Relaxed structures: amorphous Al54B34Si12 oxide

A learned potential made each cell by melting and quenching, and DFT then relaxed it at 0 K.

A cell of the glass, with its volume free (Al21B13O61Si5), relaxed in r2SCAN+rVV10:
100
Lattice="10.5064 0 0 0 10.5064 0 0 0 10.5064" pbc="T T T"
Al 8.81 6.355 -0.001
Al 8.041 1.249 0.21
Al 5.449 1.879 0.482
Al 9.553 3.914 0.522
O 0.428 9.325 0.465
B 1.579 8.684 0.625
O 4.25 0.572 0.74
O 5.779 8.711 0.671
O 4.55 3.324 1.09
Al 5.581 4.868 1.051
O 8.341 7.686 1.125
O 6.637 0.858 1.323
O 8.633 2.609 1.362
O 5.137 6.487 1.445
O 9.609 5.348 1.537
B 5.065 7.802 1.51
O 1.918 8.004 1.718
O 2.442 2.543 1.861
Al 5.47 10.099 1.915
B 3.451 3.446 2.007
O 6.881 4.159 1.954
B 7.677 3.127 2.281
O 1.543 0.468 2.389
O 4.379 8.622 2.418
B 2.445 1.465 2.713
Al 8.748 8.267 2.768
O 3.531 4.432 2.881
B 9.839 5.704 2.864
O 7.191 9.137 3.048
O 9.957 9.457 3.081
Al 2.791 8.144 3.193
O 7.621 2.524 3.502
O 0.205 4.85 3.538
O 9.289 6.76 3.464
O 5.577 0.167 3.637
Si 0.638 10.344 3.603
O 3.304 1.402 3.735
B 6.8 10.052 4.001
O 2.969 6.859 4.233
Al 3.151 5.206 4.408
O 1.913 9.357 4.377
O 0.262 1.035 4.589
B 7.016 3.061 4.59
B 0.406 4.542 4.836
Al 4.527 0.989 4.877
O 5.85 2.459 5.113
O 7.417 10.404 5.107
O 7.436 4.17 5.213
O 1.696 4.597 5.372
O 4.368 4.691 5.527
O 9.972 4.057 5.696
O 0.112 8.863 6.007
O 4.472 10.157 6.027
Si 1.712 9.246 6.09
Si 4.907 3.372 6.19
Al 0.218 1.273 6.302
O 3.841 2.128 6.287
Si 8.548 4.476 6.4
O 1.754 0.27 6.703
O 8.543 6.022 6.725
Al 7.847 10.467 6.752
O 6.151 7.446 6.879
O 2.468 8.22 7.016
O 9.273 0.831 7.069
O 1.086 2.543 7.142
O 8.518 8.809 7.097
Al 1.524 4.226 7.196
B 9.913 8.958 7.168
Al 7.753 7.283 7.505
Al 2.624 1.756 7.633
O 8.213 3.545 7.645
O 5.61 3.783 7.594
Si 4.922 10.207 7.555
B 5.12 7.503 7.675
O 6.438 0.125 7.776
O 0.571 5.389 7.96
O 3.016 3.78 8.121
O 4.289 6.511 8.126
O 4.659 8.715 8.284
O 0.004 9.146 8.347
O 3.876 0.63 8.488
Al 4.399 4.788 8.519
Al 2.924 7.791 8.655
Al 7.07 3.823 8.947
B 0.818 6.152 9.065
O 7.63 7.271 9.276
O 2.117 6.47 9.401
O 1.751 1.362 9.529
Al 9.962 9.966 9.741
O 6.77 2.282 9.842
O 5.643 4.774 9.789
O 10.323 6.655 9.806
Al 3.02 0.219 10.038
O 9.893 1.233 10.007
B 0.564 2.003 9.968
O 8.3 4.681 10.029
O 2.612 8.998 10.072
O 8.209 10.032 10.135
O 0.493 3.286 10.323
Al 7.368 8.539 10.456

A cell of the glass, with its volume free (Al21B13O61Si5), relaxed in r2SCAN+rVV10:
100
Lattice="10.5451 0 0 0 10.5451 0 0 0 10.5451" pbc="T T T"
O 4.576 4.878 0.129
B 4.753 9.876 0.234
O 9.265 6.17 0.271
O 8.916 2.051 0.435
Al 7.327 3.052 0.4
O 1.327 6.475 0.427
Si 7.772 5.682 0.673
O 5.844 10.048 1.028
O 6.835 6.868 1.138
O 0.621 9.788 1.121
O 5.859 2.503 1.264
O 0.566 2.094 1.437
O 2.773 3.975 1.418
Si 10.487 6.178 1.35
B 9.785 2.131 1.525
Al 4.547 3.755 1.52
O 7.896 4.408 1.721
O 0.152 4.691 1.898
Al 5.829 0.878 2.16
Al 1.342 3.443 2.239
O 10.201 7.234 2.505
O 3.371 9.262 2.451
O 4.183 0.99 2.738
O 9.18 2.339 2.793
Al 0.702 9.816 2.823
B 3.258 0.057 2.854
O 4.848 4.334 3.126
O 2.989 6.542 3.112
Al 8.533 3.94 3.279
O 7.014 0.767 3.362
O 2.01 0.373 3.464
Si 3.057 8.08 3.577
O 9.84 10.224 3.652
Al 8.642 0.853 3.843
O 1.765 3.651 3.904
O 1.442 8.494 3.909
O 6.979 3.709 4.127
B 5.773 4.532 4.082
Al 2.578 5.229 4.187
Al 0.035 7.394 4.208
O 9.434 4.823 4.418
O 4.145 8.287 4.72
O 0.934 5.959 4.788
B 0.023 4.948 5.134
O 5.621 5.404 5.086
Al 1.936 0.653 5.252
O 3.25 1.892 5.297
O 8.597 1.758 5.371
O 9.397 7.711 5.374
Al 7.134 2.715 5.633
O 0.722 1.761 5.746
O 3.159 4.597 5.71
B 4.505 1.593 5.763
Al 2.013 3.195 5.803
O 5.447 2.56 5.979
Al 5.171 7.825 6.037
O 4.79 0.293 6.071
O 0.337 4.104 6.168
O 6.868 7.964 6.163
Al 9.818 2.622 6.446
O 2.522 10.051 6.401
Al 4.677 4.973 6.566
Si 8.36 7.572 6.583
B 3.849 9.975 6.636
O 8.191 3.652 6.759
O 4.353 6.641 7.033
O 8.423 6.007 7.129
B 7.671 4.889 7.154
O 4.43 8.98 7.394
O 6.349 4.814 7.52
O 2.378 2.704 7.563
O 8.968 8.49 7.808
O 7.631 0.529 7.995
O 10.038 2.279 8.243
O 4.153 4.325 8.208
B 6.607 1.149 8.632
B 3.167 3.393 8.579
Al 4.279 7.613 8.564
O 5.291 0.849 8.705
Al 1.183 2.353 8.867
B 8.63 9.09 8.963
Al 8.837 1.305 9.142
Al 5.599 5.057 9.17
O 5.755 6.814 9.184
O 7.153 2.186 9.405
O 1.93 3.976 9.409
O 2.886 6.767 9.426
O 1.304 0.753 9.523
O 3.669 2.425 9.544
O 1.244 8.534 9.542
O 9.596 10.142 9.456
B 4.274 1.238 9.562
O 7.645 8.837 9.799
B 1.771 7.368 9.951
O 7.16 4.659 10.062
Si 0.629 9.973 10.089
O 4.651 8.665 10.158
Al 6.311 7.971 10.434
O 3.872 0.345 10.514
Al 2.763 5.104 10.507

A cell of the glass, with its volume free (Al22B14O62Si4), relaxed in r2SCAN+rVV10:
102
Lattice="10.5797 0 0 0 10.5797 0 0 0 10.5797" pbc="T T T"
B 6.241 6.683 0.012
Al 3.274 3.109 0.051
O 2.606 4.739 0.098
O 9.657 4.735 0.088
O 9.244 2.356 0.217
Al 3.578 6.273 0.24
O 0.653 6.88 0.323
O 3.999 10.161 0.308
O 6.71 7.924 0.398
O 6.61 0.728 0.618
B 8.953 3.639 0.579
O 5.232 6.03 0.637
O 0.557 0.242 0.757
O 8.629 9.209 1.105
Al 5.06 0.469 1.308
O 3.897 2.119 1.317
O 7.91 3.892 1.415
O 3.045 7.433 1.433
Al 10.208 9.675 1.621
Al 1.353 6.976 1.889
Al 7.18 8.937 2.162
O 0.665 8.498 2.383
B 4.532 2.561 2.495
O 5.429 9.462 2.493
Al 4.091 8.153 2.724
O 5.139 1.385 2.949
O 4.499 3.815 2.889
O 1.228 5.654 2.924
Al 8.045 4.038 3.144
O 7.595 7.677 3.239
O 9.994 10.33 3.268
O 6.821 5.388 3.403
O 9.012 5.726 3.445
B 7.798 6.385 3.387
O 7.582 10.37 3.515
O 4.6 6.836 3.62
O 9.765 3.448 3.685
O 2.836 9.062 3.664
B 8.845 0.287 3.824
Al 5.091 5.22 3.757
O 7.078 2.804 3.918
Al 0.912 9.3 3.935
Al 0.029 5.133 4.007
Al 5.873 0.256 4.096
B 10.072 2.304 4.363
O 9.079 1.362 4.619
B 3.18 10.062 4.552
O 1.914 0.095 4.841
O 0.764 2.129 4.782
O 4.373 10.407 4.958
B 7.065 2.528 5.221
O 0.187 8.42 5.174
O 5.045 4.716 5.432
B 1.53 1.287 5.531
O 6.41 1.243 5.566
O 0.328 5.173 5.666
O 7.504 3.321 6.195
O 6.191 8.711 6.227
B 5.544 7.495 6.38
B 5.696 5.154 6.484
O 6.439 6.386 6.58
O 4.242 7.349 6.563
Si 0.048 8.183 6.743
O 1.915 1.503 6.767
B 5.802 1.006 6.856
O 9.492 7.024 7.029
Al 10.113 5.201 7.163
O 4.805 1.785 7.252
O 8.713 1.366 7.362
O 1.506 7.946 7.388
B 6.586 9.272 7.422
O 9.922 9.515 7.402
O 6.317 0.003 7.648
O 10.308 3.401 7.642
Al 8.483 3.116 7.657
O 5.471 4.51 7.68
Al 4.221 3.253 7.861
O 8.449 4.976 7.863
Al 3.173 7.846 7.85
Al 1.171 2.504 7.999
O 2.529 3.815 7.967
Al 7.933 6.676 8.029
Si 9.468 0.255 8.149
O 7.261 8.448 8.322
O 0.453 5.658 8.703
O 0.249 0.987 8.756
O 4.143 8.964 8.792
Al 2.104 5.196 8.984
O 7.34 2.865 9.126
O 3.215 6.529 9.077
Al 6.253 4.246 9.286
O 2.189 10.042 9.403
O 6.748 5.985 9.486
O 8.559 10.473 9.484
O 4.687 3.38 9.62
O 9.003 7.217 9.59
B 3.516 9.728 9.71
O 2.021 2.113 9.822
Si 1.283 0.635 9.999
Si 10.144 6.126 10.045
Al 8.055 8.747 10.01
Al 7.816 1.476 10.242

A cell of the glass, with its volume free (Al21B13O61Si5), relaxed in r2SCAN+rVV10:
100
Lattice="10.3767 0 0 0 10.3767 0 0 0 10.3767" pbc="T T T"
O 6.577 3.289 0.042
O 5.223 5.516 0.121
O 8.081 0.942 0.258
O 2.31 6.179 0.377
O 10.324 6.116 0.454
Si 9.037 7.149 0.544
B 3.982 1.236 0.724
Al 6.437 1.596 0.684
O 4.249 8.344 0.726
O 9.41 8.694 0.7
O 0.01 0.599 0.817
B 9.28 1.365 0.839
O 6.816 9.012 0.849
Al 9.831 4.237 0.981
O 1.187 3.884 1.186
O 4.601 2.46 1.319
Al 5.253 4.076 1.312
O 1.546 9.225 1.299
O 9.287 2.551 1.511
Al 4.4 6.717 1.478
Si 2.144 5.071 1.625
O 3.796 0.404 1.908
O 3.754 4.945 1.936
O 8.233 6.763 1.896
Al 3.133 9.132 2.036
Al 6.926 8.001 2.249
O 5.869 6.649 2.416
O 6.51 1.363 2.457
Al 0.685 10.281 2.501
O 6.589 3.969 2.619
O 9.315 4.614 2.683
O 1.505 5.887 2.886
O 3.445 7.528 2.881
Al 7.716 5.394 3.048
O 0.844 1.6 3.12
Al 4.565 1.277 3.318
Al 9.93 2.982 3.297
O 9.618 9.816 3.387
Si 6.967 2.551 3.489
O 2.105 9.698 3.626
B 1.833 2.305 3.793
O 3.144 2.163 3.917
Si 2.543 6.636 3.901
O 7.324 8.496 3.905
O 8.435 2.527 4.095
O 4.83 10.099 4.102
O 1.147 3.422 4.332
Si 8.831 8.98 4.484
O 5.807 2.26 4.604
O 7.25 5.742 4.662
O 3.22 5.529 4.813
O 9.458 7.525 4.797
O 1.771 7.718 4.9
B 2.194 9.15 4.861
Al 6.744 7.255 5.227
B 5.226 9.686 5.28
Al 2.139 4.363 5.523
O 5.351 8.342 5.665
O 8.444 9.671 5.908
O 0.756 5.418 6.028
Al 0.258 7.182 5.997
O 2.616 9.684 6.001
O 5.718 0.096 6.356
Al 6.109 1.889 6.362
O 9.606 3.665 6.746
B 10.005 4.912 6.713
B 9.051 2.362 6.835
O 9.944 1.356 6.903
O 7.698 2.246 6.921
O 2.705 3.521 6.866
O 0.398 8.677 6.933
O 7.1 7.415 7.006
Al 9.606 10.05 7.183
B 3.569 2.604 7.342
O 4.917 2.707 7.276
O 9.415 6.022 7.283
Al 6.161 8.955 7.343
Al 2.043 8.967 7.53
O 2.823 7.393 7.621
O 3.018 1.458 7.906
Al 7.922 6.348 8.09
B 4.04 7.304 8.116
O 4.748 6.11 8.235
O 4.759 8.468 8.457
O 6.784 4.987 8.759
O 6.831 9.608 8.822
O 9.54 9.827 8.914
O 1.892 10.088 8.93
B 2.608 0.925 9.054
B 5.504 5.531 9.163
O 0.982 7.786 9.501
O 8.116 7.119 9.61
B 7.437 4.099 9.731
O 8.729 4.303 9.94
Al 5.427 9.237 10.048
Al 8.149 9.575 9.994
Al 0.55 9.463 10.151
O 5.144 0.624 10.31
O 2.845 1.424 10.294
B 1.151 6.753 10.283

A cell of the glass, with its volume free (Al21B13O61Si5), relaxed in r2SCAN+rVV10:
100
Lattice="10.4444 0 0 0 10.4444 0 0 0 10.4444" pbc="T T T"
O 0.825 2.708 0.044
Si 5.77 1.342 0.153
O 10.207 0.54 0.295
Al 2.616 2.572 0.421
O 4.368 1.962 0.765
O 8.917 4.491 0.755
Si 1.036 10.05 0.935
O 2.141 0.905 1.092
Al 3.744 0.149 1.217
Si 1.763 5.297 1.326
O 2.846 6.503 1.345
O 2.687 9.129 1.341
O 7.308 6.543 1.367
O 7.808 9.457 1.368
O 6.677 1.075 1.485
Al 8.471 7.881 1.509
O 2.74 3.939 1.567
B 8.442 3.682 1.802
B 7.546 0.15 1.976
O 0.223 9.38 2.15
O 9.213 2.628 2.208
O 7.253 3.984 2.33
Si 2.922 7.785 2.287
O 0.777 5.276 2.572
Al 6.506 5.515 2.607
O 4.461 8.017 2.786
O 4.423 0.145 2.932
Al 3.636 4.061 3.139
O 4.926 5.149 3.107
O 9.145 7.504 3.166
O 8.072 0.394 3.333
O 3.84 2.392 3.521
O 1.881 7.728 3.499
Al 0.281 8.423 3.636
B 4.576 1.345 3.782
Si 4.864 9.188 3.818
Al 9.126 2.086 3.856
O 6.475 9.165 3.904
B 8.683 6.414 3.966
O 7.264 6.264 4.167
Al 0.722 4.848 4.287
B 7.513 9.964 4.294
O 0.271 3.124 4.489
O 2.565 4.697 4.454
O 9.529 5.544 4.462
O 5.419 1.12 4.8
O 7.869 2.848 4.784
O 10.072 1.135 5.201
O 10.443 8.902 5.235
O 4.038 9.187 5.17
B 0.494 2.196 5.48
O 8.021 9.899 5.536
O 4.655 6.582 5.676
Al 6.419 6.267 5.826
Al 3.394 5.334 5.856
B 7.8 2.886 6.092
Al 9.844 10.149 6.279
O 0.597 5.224 6.41
O 2.372 6.722 6.429
Al 3.685 7.976 6.375
Al 5.503 1.239 6.503
O 1.289 2.208 6.548
O 8.347 6.212 6.642
O 6.765 7.84 6.727
O 6.817 2.305 6.88
O 8.803 3.306 6.98
O 6.104 5 7.017
B 1.147 6.384 6.984
O 3.416 4.098 7.116
Al 9.439 4.956 7.172
B 7.951 7.337 7.238
Al 7.436 9.555 7.227
O 4.025 1.284 7.395
O 5.912 10.271 7.516
O 8.61 0.421 7.64
Al 2.496 2.026 7.736
O 0.393 9.66 7.755
O 3.627 8.711 7.914
O 0.566 6.994 7.992
O 8.587 8.285 8.004
Al 8.042 1.964 8.317
B 3.801 4.021 8.43
B 5.967 5.187 8.364
Al 4.337 10.174 8.391
B 1.254 10.002 8.72
O 2.131 0.582 8.782
O 9.314 5.094 8.889
O 4.853 4.606 9.023
Al 10.161 8.106 8.986
O 2.973 3.107 9.129
O 6.819 5.903 9.128
O 6.628 1.932 9.424
O 9.316 2.422 9.487
O 1.042 9.155 9.876
Al 10.222 4.13 10.034
Al 8.172 5.877 10.227
O 4.876 10.36 10.159
B 10.242 1.786 10.283
O 1.102 5.235 10.336
O 9.25 7.414 10.407

A cell of the glass, with its volume free (Al22B14O62Si4), relaxed in r2SCAN+rVV10:
102
Lattice="10.4456 0 0 0 10.4456 0 0 0 10.4456" pbc="T T T"
O 0.622 4.425 0.028
Al 7.986 5.04 0.289
O 3.393 5.182 0.303
O 0.749 9.811 0.447
O 7.128 6.604 0.623
B 0.364 8.459 0.613
Si 2.146 0.275 0.687
O 4.127 3.026 0.823
Al 9.076 10.061 0.815
O 7.463 0.284 0.992
O 3.375 9.706 0.985
B 5.188 2.083 1.076
B 4.157 4.437 1.125
B 0.135 4.595 1.324
O 4.898 7.596 1.294
O 9.199 4.428 1.482
O 9.724 8.355 1.451
O 1.809 1.212 1.941
O 2.288 7.574 1.908
O 5.001 4.876 2.038
Si 3.64 8.45 2.01
Al 5.945 6.312 2.148
O 5.748 1.926 2.241
O 0.989 4.942 2.254
O 8.569 2.178 2.641
O 9.381 10.444 2.617
Al 6.927 0.686 2.657
O 7.535 5.452 2.88
Al 1.661 6.371 2.98
O 6.216 9.596 3.007
B 9.421 1.265 3.148
Al 8.347 3.869 3.196
Al 10.086 8.751 3.461
O 4.053 8.854 3.514
Al 1.54 0.676 3.594
O 1.167 9.478 3.704
O 6.06 6.919 3.826
O 0.131 6.96 3.758
O 2.892 5.862 4.047
B 7.156 6.201 3.996
B 5.314 9.311 3.986
O 10.346 1.519 4.154
O 7.087 3.517 4.428
O 9.727 4.13 4.406
O 7.182 1.096 4.482
O 2.582 1.393 4.755
Al 9.84 5.835 4.847
O 8.935 8.771 4.805
B 6.733 2.344 4.892
O 8.03 6.139 5.05
O 5.505 9.574 5.314
Al 10.079 2.731 5.47
Si 3.04 5.37 5.535
O 3.606 3.885 5.716
B 2.299 1.845 5.958
O 5.909 2.106 6.028
Al 6.477 0.308 6.133
O 1.393 5.467 6.053
O 1.139 2.505 6.385
Si 8.779 8.956 6.384
O 3.907 6.309 6.494
Al 4.453 2.796 6.722
O 9.687 5.783 6.686
O 8.245 0.021 6.764
O 8.963 2.651 6.814
Al 7.912 6.202 6.804
O 3.126 1.615 7.088
B 0.504 5.378 7.078
O 7.808 7.873 7.137
O 10.254 8.754 7.084
O 7.039 4.865 7.532
O 0.485 0.461 7.846
B 0.646 9.54 7.795
O 5.907 0.207 7.895
Al 3.981 7.179 7.925
O 4.321 8.835 8.013
Al 8.013 3.441 8.113
Al 9.152 1.057 8.163
Al 1.542 1.966 8.308
O 4.918 3.328 8.329
O 0.718 4.886 8.308
B 5.378 9.517 8.422
O 1.665 8.899 8.462
O 7.685 1.913 8.844
Al 5.759 4.785 8.822
O 2.475 6.704 8.84
O 2.544 3.367 8.924
O 10.413 2.598 8.991
O 5.261 6.481 8.97
B 1.599 7.726 9.137
B 10.304 3.988 9.277
O 8.974 4.508 9.259
O 8.851 10.282 9.499
Al 3.898 2.373 9.564
Al 2.151 4.953 9.568
O 6.102 9.174 9.599
Al 6.916 0.519 9.725
O 2.517 1.092 9.755
O 0.699 7.492 10.15
O 6.62 4.174 10.166
O 5.322 1.398 10.299
Al 5.892 7.573 10.263
